Relaxed structures from a DFT study of Al on Ru's site paired with one Ru vacancy in Ru2Al3 (I4/mmm)

They can include metastable forms and reference structures, such as a clean host or a free molecule. Learned potentials proposed many of the starting structures, and made any amorphous part.

A periodic cell (Al76Ru48), relaxed in r2SCAN:
124
Lattice="-7.6927 -7.6927 -7.143 -7.6927 7.6927 -7.143 7.6927 -7.6927 -7.143" pbc="T T T"
Ru -6.129 -6.165 -19.934
Al -7.673 -7.694 -18.67
Al -6.117 -9.185 -17.059
Al -6.117 -6.159 -17.063
Al -12.303 -3.071 -17.06
Al -9.239 -3.071 -17.06
Al -6.114 -3.102 -17.085
Al -3.078 -3.107 -17.064
Al -3.078 -9.187 -16.951
Al -3.078 -6.168 -16.91
Ru -4.617 -10.765 -15.809
Ru -7.68 -7.688 -15.813
Ru -10.771 -4.61 -15.797
Ru -7.667 -4.637 -15.842
Ru -4.613 -4.621 -15.763
Ru -4.621 -7.69 -15.726
Ru -10.771 -1.537 -15.612
Al -9.095 -3.205 -14.364
Al -3.078 -9.246 -14.254
Al 0.016 -9.239 -14.27
Al -9.215 -6.153 -14.3
Al -6.162 -6.153 -14.271
Al 0.006 -6.152 -14.271
Al -6.157 -3.08 -14.291
Al -3.078 -3.078 -14.281
Al -3.078 -6.141 -14.223
Al -10.771 -1.698 -12.957
Ru -1.533 -10.778 -12.769
Ru 1.557 -10.79 -12.768
Ru 1.544 -7.691 -12.768
Ru -7.69 -4.614 -12.772
Ru 1.534 -4.614 -12.772
Ru -10.771 -4.507 -12.766
Ru -13.733 -1.522 -12.769
Ru -7.808 -1.522 -12.769
Ru -4.633 -1.537 -12.782
Ru -1.523 -1.537 -12.782
Ru -7.72 1.528 -12.792
Ru -4.621 1.533 -12.777
Ru -1.535 1.533 -12.777
Ru -4.616 -7.699 -12.739
Ru -1.54 -7.699 -12.739
Ru -4.625 -4.605 -12.746
Ru -1.531 -4.605 -12.747
Al 0.008 -12.321 -11.51
Al -3.078 -9.248 -11.55
Al 0.017 -9.245 -11.508
Al -6.152 -6.164 -11.502
Al -0.004 -6.164 -11.502
Al -3.078 -6.146 -11.496
Al -3.078 -3.063 -11.514
Al -6.183 -3.048 -11.511
Al 0.027 -3.048 -11.511
Al -6.175 -0.001 -11.527
Al -3.078 -0.004 -11.531
Al -12.231 0.099 -11.53
Al -9.31 0.099 -11.53
Al -9.161 -3.144 -11.431
Al 3.005 -3.144 -11.431
Al -4.608 -7.723 -9.916
Al -1.548 -7.722 -9.916
Al 1.553 -7.697 -9.927
Al 4.615 -7.687 -9.912
Al -7.677 -4.639 -9.899
Al -4.632 -4.59 -9.934
Al -1.524 -4.591 -9.933
Al 1.521 -4.639 -9.899
Al 4.615 -4.62 -9.893
Al -7.732 -1.492 -9.916
Al -4.62 -1.53 -9.92
Al -1.535 -1.53 -9.92
Al -7.732 1.534 -9.92
Al -4.615 1.527 -9.927
Al -1.541 1.527 -9.927
Al -7.735 4.59 -9.942
Ru 0.012 -9.245 -8.668
Ru 3.082 -9.24 -8.665
Ru 3.077 -6.153 -8.653
Ru -6.156 -6.149 -8.68
Ru -3.078 -6.146 -8.65
Ru 0 -6.149 -8.68
Ru -9.231 -3.072 -8.666
Ru -6.173 -3.059 -8.678
Ru -3.078 -3.084 -8.658
Ru 0.017 -3.059 -8.678
Ru -6.168 0.005 -8.67
Ru -3.078 0.002 -8.655
Ru -6.182 3.056 -8.699
Ru -9.228 0.002 -8.583
Ru -9.236 3.072 -8.62
Al 1.539 -7.699 -7.16
Al 4.615 -7.696 -7.152
Al -4.729 -7.629 -7.229
Al -1.427 -7.629 -7.229
Al -4.652 -4.576 -7.179
Al -1.504 -4.576 -7.179
Al -4.641 -1.533 -7.158
Al -1.515 -1.533 -7.158
Al -4.634 1.54 -7.157
Al -4.754 4.487 -7.221
Al -7.687 -4.61 -7.144
Al 1.531 -4.61 -7.144
Al 4.615 -4.615 -7.139
Al 1.521 -1.546 -7.127
Al -7.692 4.612 -7.148
Ru -3.078 -3.073 -5.661
Ru -3.078 0.03 -5.654
Ru -0.021 -3.097 -5.625
Ru 3.07 -3.085 -5.626
Ru -0.008 0.002 -5.625
Al -4.542 -4.675 -4.444
Al -1.614 -4.674 -4.444
Al 1.529 -4.628 -4.367
Al 4.615 -4.623 -4.375
Al 1.519 -1.553 -4.365
Al -4.598 -1.536 -4.383
Al -1.558 -1.536 -4.383
Al -4.604 1.55 -4.382
Al -1.552 1.55 -4.382
Al -0.017 -0.004 -2.784
Ru 1.524 -1.553 -1.525
Ru -1.545 -1.548 -1.522
Ru -1.54 1.54 -1.51
Al -0.003 -0.007 -0.017

A periodic cell (Al76Ru48), relaxed in r2SCAN:
124
Lattice="-7.6927 -7.6927 -7.143 -7.6927 7.6927 -7.143 7.6927 -7.6927 -7.143" pbc="T T T"
Ru -6.148 -6.162 -19.97
Ru -9.216 -6.165 -19.905
Al -7.647 -7.707 -18.667
Al -12.297 -3.075 -17.068
Al -9.222 -3.088 -17.067
Al -6.13 -3.084 -17.07
Al -3.091 -3.085 -17.058
Al -6.076 -9.15 -16.971
Al -6.079 -6.231 -16.991
Al -3.16 -6.234 -16.971
Al -3.203 -9.106 -16.867
Ru -7.682 -7.695 -15.775
Ru -7.659 -4.651 -15.833
Ru -4.615 -4.628 -15.775
Ru -10.764 -1.546 -15.672
Al -9.112 -3.198 -14.366
Al -3.057 -12.32 -14.269
Al 0.011 -9.253 -14.269
Al -9.226 -6.137 -14.286
Al 0.007 -6.131 -14.272
Al -6.173 -3.084 -14.286
Al -3.058 -3.083 -14.283
Al -3.037 -9.273 -14.226
Al -6.191 -6.119 -14.248
Al -3.042 -6.112 -14.24
Al -10.741 -1.568 -13.004
Ru -4.617 -10.766 -12.767
Ru 1.548 -10.786 -12.762
Ru -7.695 -7.688 -12.774
Ru -4.616 -7.693 -12.775
Ru -1.543 -7.693 -12.767
Ru 1.542 -7.689 -12.775
Ru -7.714 -4.595 -12.753
Ru -4.622 -4.615 -12.774
Ru -1.521 -4.595 -12.75
Ru 1.546 -4.598 -12.767
Ru -10.778 -4.514 -12.768
Ru -13.785 -1.541 -12.84
Ru -7.795 -1.532 -12.768
Ru -4.631 -1.539 -12.792
Ru -1.521 -1.535 -12.78
Ru -10.768 1.475 -12.841
Ru -7.711 1.53 -12.767
Ru -4.621 1.534 -12.775
Ru -1.522 -10.788 -12.749
Al -12.329 0.019 -11.612
Al 0.036 -12.345 -11.495
Al -3.063 -9.246 -11.539
Al 0.013 -9.235 -11.51
Al 0.006 -6.153 -11.507
Al -6.167 -6.143 -11.502
Al -3.065 -6.136 -11.503
Al -6.171 -3.056 -11.516
Al -3.077 -3.061 -11.521
Al 3.032 -3.065 -11.458
Al 0.042 -3.029 -11.503
Al -9.245 0.044 -11.458
Al -6.168 -0.012 -11.526
Al -3.078 -0.009 -11.529
Al -9.229 -3.081 -11.425
Al -4.604 -7.705 -9.931
Al -1.542 -7.705 -9.925
Al 1.555 -7.695 -9.924
Al 4.608 -7.691 -9.913
Al -7.704 -4.606 -9.914
Al -4.617 -4.596 -9.936
Al -1.523 -4.586 -9.934
Al 1.543 -4.614 -9.911
Al 4.594 -4.605 -9.896
Al -7.705 -1.518 -9.897
Al -4.619 -1.533 -9.913
Al -1.532 -1.526 -9.915
Al -7.695 1.532 -9.911
Al -4.614 1.521 -9.924
Al -1.533 1.513 -9.927
Al -7.724 4.599 -9.934
Ru 0.007 -9.237 -8.661
Ru -3.074 -6.15 -8.686
Ru 3.076 -6.155 -8.652
Ru -6.169 -6.141 -8.712
Ru 0.016 -6.139 -8.691
Ru -6.164 -3.069 -8.667
Ru -3.075 -3.071 -8.663
Ru 0.021 -3.055 -8.665
Ru -9.26 -3.05 -8.666
Ru -6.155 -0.001 -8.653
Ru -9.255 3.055 -8.665
Ru -6.17 3.06 -8.692
Ru -3.073 3.069 -8.661
Ru 3.076 -9.231 -8.648
Ru 3.066 -3.076 -8.612
Ru -9.233 0.01 -8.612
Ru -3.079 0 -8.648
Al -4.713 -7.597 -7.249
Al -1.429 -7.585 -7.224
Al -7.702 -4.608 -7.151
Al -4.628 -4.604 -7.171
Al -1.521 -4.605 -7.164
Al -4.724 4.505 -7.224
Al -7.705 4.597 -7.164
Al 1.527 -7.683 -7.149
Al 4.626 -7.683 -7.146
Al 1.514 -4.623 -7.129
Al -4.627 -1.55 -7.146
Al -1.535 -1.559 -7.14
Al 1.495 -1.575 -7.097
Al -4.627 1.549 -7.149
Ru -3.083 -3.096 -5.637
Ru -0.022 -3.096 -5.607
Ru -3.078 0.014 -5.649
Al -4.603 -4.663 -4.381
Al -1.588 -4.659 -4.36
Al 1.536 -4.623 -4.364
Al 4.618 -4.63 -4.367
Al 1.519 -1.551 -4.36
Al -4.608 -1.539 -4.386
Al -1.556 -1.54 -4.378
Al -4.605 1.551 -4.383
Al -1.562 1.554 -4.373
Al -0.022 0 -2.793
Ru -1.546 -1.541 -1.52
Ru 1.533 -1.542 -1.543
Ru -1.548 1.547 -1.524
Al -0.013 0.011 -0.028

A periodic cell (Al76Ru48), relaxed in r2SCAN:
124
Lattice="-7.6927 -7.6927 -7.143 -7.6927 7.6927 -7.143 7.6927 -7.6927 -7.143" pbc="T T T"
Ru -6.164 -6.146 -19.905
Al -4.675 -7.634 -18.578
Al -6.185 -6.125 -17.051
Al -6.154 -3.067 -17.07
Al -3.078 -3.075 -17.055
Al -3.078 -9.232 -17.006
Al -3.078 -6.148 -17.043
Al -12.241 -3.009 -16.996
Al -9.301 -3.009 -16.996
Ru -4.626 -7.684 -15.812
Ru -7.703 -4.607 -15.823
Ru -4.619 -4.612 -15.805
Al -3.078 -9.232 -14.326
Al -9.213 -6.156 -14.288
Al -6.167 -6.143 -14.289
Al -3.078 -6.134 -14.29
Al -9.135 -3.175 -14.31
Al -6.154 -3.096 -14.288
Al -3.078 -3.09 -14.288
Ru -1.538 -10.772 -12.822
Ru 1.535 -10.771 -12.763
Ru -4.619 -7.691 -12.823
Ru -1.538 -7.691 -12.822
Ru 1.535 -7.693 -12.763
Ru -7.685 -4.625 -12.762
Ru -4.617 -4.619 -12.763
Ru -1.539 -4.619 -12.763
Ru 1.529 -4.625 -12.762
Ru -10.771 -4.528 -12.789
Ru -13.76 -1.539 -12.788
Al -10.771 -1.539 -12.782
Ru -7.782 -1.539 -12.789
Ru -4.628 -1.539 -12.784
Ru -1.528 -1.539 -12.784
Ru -10.771 1.45 -12.789
Ru -7.685 1.547 -12.762
Ru -4.617 1.541 -12.763
Ru -1.539 1.541 -12.763
Al -3.078 -9.232 -11.666
Al -3.078 -12.279 -11.514
Al -0.032 -12.277 -11.501
Al -6.126 -9.232 -11.514
Al -0.031 -9.232 -11.514
Al -6.124 -6.186 -11.501
Al -3.078 -6.184 -11.514
Al -0.033 -6.186 -11.501
Al -6.164 -3.069 -11.518
Al -3.078 -3.073 -11.525
Al 0.007 -3.069 -11.518
Al -6.164 -0.01 -11.518
Al -3.078 -0.006 -11.525
Al 0.007 -0.01 -11.518
Al -9.173 -3.137 -11.435
Al 3.017 -3.137 -11.436
Al -9.173 0.059 -11.435
Al -4.548 -7.762 -9.853
Al -1.609 -7.762 -9.853
Al 1.539 -7.704 -9.927
Al 4.614 -7.696 -9.912
Al -7.664 -4.646 -9.908
Al -4.607 -4.614 -9.927
Al -1.55 -4.615 -9.927
Al 1.508 -4.646 -9.908
Al 4.614 -4.623 -9.9
Al -7.687 -1.539 -9.9
Al -4.614 -1.539 -9.913
Al -1.542 -1.539 -9.913
Al 1.531 -1.539 -9.9
Al -4.607 1.536 -9.927
Al -1.55 1.536 -9.927
Al -7.664 1.568 -9.908
Al -7.696 4.625 -9.927
Ru 3.077 -9.232 -8.652
Ru -6.145 -6.165 -8.68
Ru -0.011 -6.164 -8.68
Ru 3.074 -6.159 -8.661
Ru -9.223 -3.088 -8.668
Ru -6.151 -3.08 -8.662
Ru -3.078 -3.076 -8.653
Ru -0.005 -3.08 -8.662
Ru 3.066 -3.088 -8.668
Ru -9.223 0.009 -8.668
Ru -6.151 0.002 -8.662
Ru -3.078 -0.002 -8.653
Ru -0.005 0.002 -8.662
Ru -9.23 3.081 -8.661
Ru -6.146 3.086 -8.68
Ru -0.001 -9.232 -8.635
Ru -3.078 -6.154 -8.635
Ru -3.078 3.076 -8.635
Al -4.714 -7.596 -7.167
Al -1.443 -7.596 -7.167
Al -4.714 4.518 -7.167
Al -7.695 -7.675 -7.145
Al 1.538 -7.675 -7.145
Al 4.614 -7.681 -7.145
Al -7.682 -4.628 -7.146
Al -4.635 -4.615 -7.145
Al -1.521 -4.615 -7.145
Al 1.525 -4.628 -7.146
Al 4.615 -4.637 -7.147
Al -7.674 -1.539 -7.147
Al -4.629 -1.539 -7.145
Al -1.527 -1.539 -7.145
Al 1.517 -1.539 -7.147
Al -4.635 1.537 -7.145
Al -7.682 1.55 -7.146
Al -7.695 4.596 -7.145
Ru 3.074 -3.08 -5.68
Ru -3.078 -3.089 -5.641
Ru 0.001 -3.078 -5.62
Ru -3.078 0.011 -5.641
Ru 0.002 0 -5.62
Al -4.608 -4.624 -4.375
Al -1.549 -4.624 -4.375
Al 1.569 -4.585 -4.358
Al -4.612 -1.539 -4.382
Al -1.545 -1.539 -4.382
Al -4.608 1.546 -4.375
Al -1.549 1.546 -4.375
Al -0.003 -0.011 -2.784
Ru -1.541 -1.539 -1.509
Ru 1.537 -1.539 -1.492
Ru -1.537 1.534 -1.518

A periodic cell (Al76Ru48), relaxed in r2SCAN:
124
Lattice="-7.6927 -7.6927 -7.143 -7.6927 7.6927 -7.143 7.6927 -7.6927 -7.143" pbc="T T T"
Ru -6.118 -9.246 -19.899
Ru -6.149 -6.154 -19.913
Al -4.669 -7.675 -18.602
Al -3.078 -6.16 -17.07
Al -6.171 -6.146 -17.067
Al -6.164 -3.056 -17.076
Al -3.078 -3.068 -17.069
Al -3.078 -9.24 -16.982
Al -12.281 -3.053 -17.049
Al -9.26 -3.053 -17.049
Ru -4.625 -7.695 -15.827
Ru -10.77 -4.612 -15.785
Ru -7.687 -4.621 -15.831
Ru -4.618 -4.614 -15.835
Ru -10.771 -1.531 -15.585
Al -3.078 -12.305 -14.277
Al -0.003 -12.294 -14.275
Al -3.078 -9.241 -14.293
Al -9.21 -6.156 -14.291
Al -6.167 -6.152 -14.303
Al -3.078 -6.147 -14.342
Al -9.109 -3.176 -14.328
Al -6.158 -3.078 -14.303
Al -3.078 -3.079 -14.308
Al -6.144 -0.009 -14.285
Al -3.078 -0.004 -14.287
Al -0.011 -0.009 -14.285
Al -10.77 -1.544 -12.929
Ru -4.609 -10.757 -12.764
Ru -1.547 -10.757 -12.764
Ru 1.526 -10.759 -12.754
Ru -7.686 -7.685 -12.762
Ru -4.619 -7.693 -12.837
Ru -1.537 -7.693 -12.836
Ru 1.531 -7.685 -12.762
Ru -7.684 -4.619 -12.766
Ru -4.618 -4.617 -12.825
Ru -1.537 -4.617 -12.825
Ru 1.529 -4.619 -12.766
Ru -10.77 -4.544 -12.783
Ru -7.73 -1.554 -12.756
Ru -4.616 -1.552 -12.774
Ru -1.54 -1.552 -12.775
Ru -10.77 1.468 -12.779
Ru -7.699 1.539 -12.77
Ru -4.618 1.537 -12.775
Ru -1.537 1.537 -12.775
Al -3.078 -6.162 -11.656
Al -3.078 -9.183 -11.564
Al -0.015 -12.299 -11.507
Al -6.12 -9.196 -11.498
Al -0.035 -9.196 -11.498
Al -6.113 -6.161 -11.509
Al -0.042 -6.161 -11.509
Al -9.186 -3.122 -11.462
Al -6.121 -3.107 -11.5
Al -3.078 -3.115 -11.519
Al -0.035 -3.107 -11.5
Al 3.031 -3.122 -11.462
Al -9.179 0.017 -11.459
Al -6.148 -0.011 -11.515
Al -3.078 -0.005 -11.525
Al -0.007 -0.011 -11.515
Al 1.544 -7.686 -9.927
Al 4.615 -7.689 -9.913
Al -7.681 -4.638 -9.912
Al 1.526 -4.638 -9.912
Al 4.615 -4.619 -9.902
Al -7.67 -1.557 -9.911
Al 1.514 -1.557 -9.912
Al -4.603 -1.546 -9.915
Al -1.552 -1.546 -9.915
Al -7.677 1.547 -9.924
Al -4.608 1.534 -9.92
Al -1.548 1.534 -9.92
Al -7.684 4.636 -9.933
Al -4.522 -7.628 -9.829
Al -1.634 -7.627 -9.829
Al -4.537 -4.692 -9.849
Al -1.618 -4.692 -9.849
Ru -6.133 -9.213 -8.66
Ru -0.023 -9.213 -8.66
Ru 3.073 -9.228 -8.66
Ru 3.082 -6.153 -8.653
Ru -6.169 -6.147 -8.66
Ru 0.014 -6.147 -8.66
Ru -9.224 -3.085 -8.658
Ru -6.134 -3.1 -8.665
Ru -0.021 -3.1 -8.665
Ru 3.069 -3.085 -8.658
Ru -9.223 -0.002 -8.684
Ru -6.151 -0.004 -8.667
Ru -0.005 -0.004 -8.667
Ru -9.23 3.079 -8.692
Ru -6.161 3.072 -8.687
Ru -3.078 -3.083 -8.629
Ru -3.078 0.005 -8.649
Al -4.76 -7.618 -7.163
Al -1.395 -7.618 -7.163
Al -7.681 1.54 -7.16
Al -4.739 4.517 -7.185
Al -7.69 4.615 -7.16
Al -4.65 -4.596 -7.123
Al -1.505 -4.596 -7.123
Al 1.54 -4.601 -7.132
Al -7.674 -1.548 -7.148
Al -4.644 -1.535 -7.142
Al -1.511 -1.534 -7.141
Al 1.518 -1.548 -7.148
Al -4.638 1.536 -7.148
Ru -3.078 -3.089 -5.649
Ru 0.012 -3.066 -5.611
Ru -3.078 0.007 -5.648
Al -4.618 -4.606 -4.369
Al -1.537 -4.606 -4.369
Al 1.552 -4.607 -4.364
Al 4.615 -4.615 -4.373
Al -4.612 -1.533 -4.38
Al -1.543 -1.533 -4.38
Al -4.605 1.545 -4.382
Al -1.551 1.545 -4.382
Al -0.006 0.007 -2.784
Ru -1.536 -1.535 -1.517
Ru -1.545 1.54 -1.51

A periodic cell (Al76Ru48), relaxed in r2SCAN:
124
Lattice="-7.6927 -7.6927 -7.143 -7.6927 7.6927 -7.143 7.6927 -7.6927 -7.143" pbc="T T T"
Ru -6.068 -9.238 -19.904
Ru -6.145 -6.165 -19.924
Al -4.607 -10.759 -18.554
Al -6.151 -6.159 -17.081
Al -3.04 -6.091 -17.098
Al -12.302 -3.072 -17.067
Al -9.239 -3.07 -17.072
Al -6.132 -3.078 -17.065
Al -3.087 -3.079 -17.061
Al -3.086 -12.286 -17.013
Ru -4.594 -10.658 -15.807
Al -4.421 -7.889 -15.772
Ru -7.648 -7.697 -15.798
Ru -1.651 -7.716 -15.807
Ru -4.612 -4.661 -15.798
Ru -7.666 -4.644 -15.833
Ru -10.766 -1.544 -15.666
Al -9.108 -3.201 -14.366
Al 0.011 -9.246 -14.269
Al -0.021 -6.163 -14.292
Al -9.225 -6.137 -14.282
Al -6.172 -3.084 -14.282
Al -3.067 -3.078 -14.286
Al -2.94 -9.369 -14.221
Al -6.226 -6.084 -14.249
Al -2.985 -6.063 -14.245
Al -10.738 -1.571 -13.067
Ru -4.609 -7.701 -12.944
Ru 1.545 -10.779 -12.767
Ru -1.537 -7.696 -12.767
Ru 1.543 -7.683 -12.776
Ru -4.621 -4.613 -12.786
Ru -1.528 -4.607 -12.756
Ru 1.556 -4.595 -12.757
Ru -10.768 -4.493 -12.756
Ru -7.817 -1.542 -12.756
Ru -4.637 -1.539 -12.79
Ru -1.526 -1.539 -12.784
Ru -10.765 1.451 -12.761
Ru -7.715 1.52 -12.757
Ru -4.627 1.532 -12.776
Ru -1.531 1.531 -12.767
Ru -1.518 -10.792 -12.722
Ru -7.716 -4.594 -12.739
Al -3.09 -9.22 -11.554
Al 0.014 -12.323 -11.504
Al -6.144 -9.213 -11.532
Al 0.019 -9.226 -11.503
Al -6.139 -6.17 -11.527
Al -3.097 -6.166 -11.532
Al 0.015 -6.148 -11.505
Al -6.169 -3.057 -11.509
Al -3.084 -3.066 -11.52
Al -0.007 -3.084 -11.527
Al -12.323 0.014 -11.533
Al -6.177 -0.017 -11.519
Al -3.083 -0.007 -11.53
Al 0.009 -0.007 -11.535
Al -9.235 -3.075 -11.379
Al -9.244 -0.009 -11.41
Al 1.474 -1.577 -9.955
Al -4.602 -7.708 -9.879
Al -1.545 -7.701 -9.924
Al 1.557 -7.69 -9.919
Al 4.609 -7.689 -9.912
Al -7.69 -4.62 -9.914
Al -4.614 -4.609 -9.93
Al -1.551 -4.615 -9.93
Al 1.556 -4.595 -9.904
Al -7.716 -1.531 -9.87
Al -4.621 -1.533 -9.912
Al -1.538 -1.53 -9.918
Al -7.715 1.52 -9.904
Al -4.619 1.518 -9.919
Al -1.539 1.515 -9.922
Al -7.695 4.627 -9.93
Ru -6.152 -9.232 -8.651
Ru 0.006 -9.235 -8.656
Ru -3.078 -6.159 -8.651
Ru -6.162 -6.148 -8.688
Ru 0.019 -6.136 -8.688
Ru -9.236 -3.073 -8.653
Ru -6.152 -3.074 -8.667
Ru -3.076 -3.075 -8.663
Ru -0.007 -3.073 -8.661
Ru -9.237 3.083 -8.661
Ru -6.174 3.056 -8.688
Ru -3.075 3.07 -8.657
Ru 3.078 -9.234 -8.645
Ru 3.079 -6.141 -8.648
Ru -6.169 -0.003 -8.648
Ru -3.076 -0.002 -8.645
Al -7.7 -7.684 -7.159
Al -4.716 -7.593 -7.21
Al -1.425 -7.581 -7.217
Al -7.71 -4.6 -7.159
Al -4.626 -4.61 -7.159
Al -1.527 -4.618 -7.153
Al -4.729 4.501 -7.217
Al -7.692 4.603 -7.153
Al 1.522 -7.682 -7.142
Al 4.625 -7.684 -7.146
Al 1.546 -4.596 -7.149
Al 4.629 -4.628 -7.126
Al -1.539 -1.55 -7.143
Al 1.445 -1.632 -7.102
Al -4.626 -1.549 -7.146
Al -4.628 1.554 -7.142
Ru -3.078 -3.091 -5.641
Ru -0.011 -3.089 -5.613
Ru 3.078 -3.08 -5.624
Ru -3.078 0.02 -5.647
Ru -0.004 0.004 -5.643
Al -4.61 -4.626 -4.392
Al -1.533 -4.61 -4.383
Al 1.531 -4.632 -4.362
Al 4.609 -4.636 -4.36
Al -4.61 -1.534 -4.387
Al -1.551 -1.533 -4.377
Al -4.6 1.56 -4.376
Al -1.56 1.552 -4.367
Al -0.009 -0.003 -2.787
Ru -1.542 -1.541 -1.52
Ru -1.543 1.535 -1.523

A periodic cell (Al76Ru48), relaxed in r2SCAN:
124
Lattice="-7.6927 -7.6927 -7.143 -7.6927 7.6927 -7.143 7.6927 -7.6927 -7.143" pbc="T T T"
Ru -6.159 -6.154 -19.908
Al -6.253 -6.068 -17.133
Al -12.296 -3.064 -17.06
Al -9.269 -3.052 -17.069
Al -6.117 -3.108 -17.077
Al -3.076 -3.107 -17.049
Ru -4.571 -10.678 -15.815
Ru -7.588 -7.699 -15.814
Ru -4.59 -4.758 -15.821
Ru -7.688 -4.618 -15.818
Al -4.718 -7.706 -15.66
Ru -10.771 -1.528 -15.661
Al -2.98 -9.269 -14.299
Al -9.223 -6.137 -14.277
Al -9.149 -3.177 -14.349
Al -6.136 -3.107 -14.3
Al -3.087 -3.089 -14.28
Al 0.043 -9.277 -14.225
Al -6.276 -6.029 -14.215
Al -3.01 -6.037 -14.2
Ru -4.613 -7.687 -12.976
Al -10.751 -1.508 -12.988
Ru -7.722 -1.563 -12.879
Ru -1.544 -10.762 -12.772
Ru -7.693 -7.69 -12.778
Ru -1.524 -7.68 -12.775
Ru 1.54 -7.691 -12.762
Ru -4.635 -4.598 -12.757
Ru -10.767 -4.519 -12.753
Ru 1.55 -1.569 -12.811
Ru -4.635 -1.536 -12.775
Ru -1.544 -1.54 -12.788
Ru -10.761 1.374 -12.765
Ru -7.677 1.54 -12.816
Ru -4.629 1.528 -12.757
Ru -1.537 1.535 -12.767
Ru 1.564 -10.797 -12.744
Ru -7.726 -4.569 -12.723
Ru -1.535 -4.612 -12.746
Ru 1.569 -4.58 -12.736
Al -3.111 -9.209 -11.588
Al -12.44 -0.019 -11.551
Al -9.059 -0.002 -11.61
Al -0.042 -12.274 -11.532
Al -6.138 -9.221 -11.523
Al 0.018 -9.249 -11.491
Al -6.15 -6.161 -11.509
Al -3.115 -6.164 -11.515
Al 0.028 -6.132 -11.486
Al -3.088 -3.058 -11.507
Al -0.031 -3.087 -11.523
Al -6.2 -3.012 -11.469
Al -6.194 -0.031 -11.507
Al -3.077 -0.008 -11.521
Al -0.002 -0.025 -11.535
Al -12.254 -3.004 -11.426
Al -9.229 -3.018 -11.41
Ru -10.711 -1.108 -10.165
Al 1.473 -1.632 -9.956
Al -4.614 -7.705 -9.874
Al -1.548 -7.698 -9.934
Al 1.56 -7.697 -9.932
Al 4.613 -7.695 -9.905
Al -7.714 -4.602 -9.913
Al -4.634 -4.589 -9.923
Al -1.562 -4.617 -9.928
Al 1.573 -4.58 -9.92
Al 4.606 -4.617 -9.908
Al -4.611 -1.52 -9.894
Al -1.537 -1.53 -9.899
Al -10.625 1.409 -9.877
Al -4.614 1.515 -9.914
Al -1.534 1.521 -9.918
Al -7.703 4.614 -9.933
Al -7.698 1.51 -9.835
Al -7.857 -1.41 -9.746
Ru 3.08 -9.256 -8.65
Ru 0.007 -9.241 -8.697
Ru -3.088 -6.158 -8.651
Ru -6.176 -6.135 -8.684
Ru 0.023 -6.133 -8.708
Ru 3.078 -6.144 -8.652
Ru -9.298 -3.063 -8.657
Ru -0.012 -3.086 -8.652
Ru -6.19 -3.042 -8.668
Ru -6.165 3.065 -8.674
Ru -3.076 3.076 -8.655
Ru -3.083 -3.075 -8.646
Ru -6.157 -0.002 -8.622
Ru -3.051 0.003 -8.628
Ru -9.233 3.048 -8.646
Al -1.404 -7.597 -7.253
Al 1.551 -7.682 -7.165
Al -4.754 -7.606 -7.209
Al -7.705 -4.594 -7.156
Al -4.636 -4.611 -7.154
Al -1.538 -4.628 -7.15
Al 1.55 -4.599 -7.155
Al -4.704 4.521 -7.197
Al -7.702 4.59 -7.154
Al 4.61 -7.684 -7.14
Al 4.608 -4.631 -7.13
Al 1.423 -1.67 -7.081
Al -4.618 -1.565 -7.128
Al -1.532 -1.558 -7.132
Al -7.646 1.581 -7.102
Al -4.62 1.561 -7.13
Ru -3.073 -3.128 -5.618
Ru -0.023 -3.105 -5.592
Ru 3.074 -3.079 -5.645
Ru -3.075 0.002 -5.639
Al -4.559 -4.686 -4.355
Al -1.536 -4.668 -4.359
Al 1.542 -4.627 -4.353
Al 4.606 -4.622 -4.366
Al -4.598 -1.549 -4.369
Al -1.554 -1.543 -4.366
Al -4.6 1.547 -4.371
Al -1.555 1.545 -4.366
Al -0.013 -0.004 -2.784
Ru -1.543 -1.544 -1.511
Ru 1.534 -1.542 -1.52
Ru -1.545 1.54 -1.513
Al -0.015 0.013 -0.015
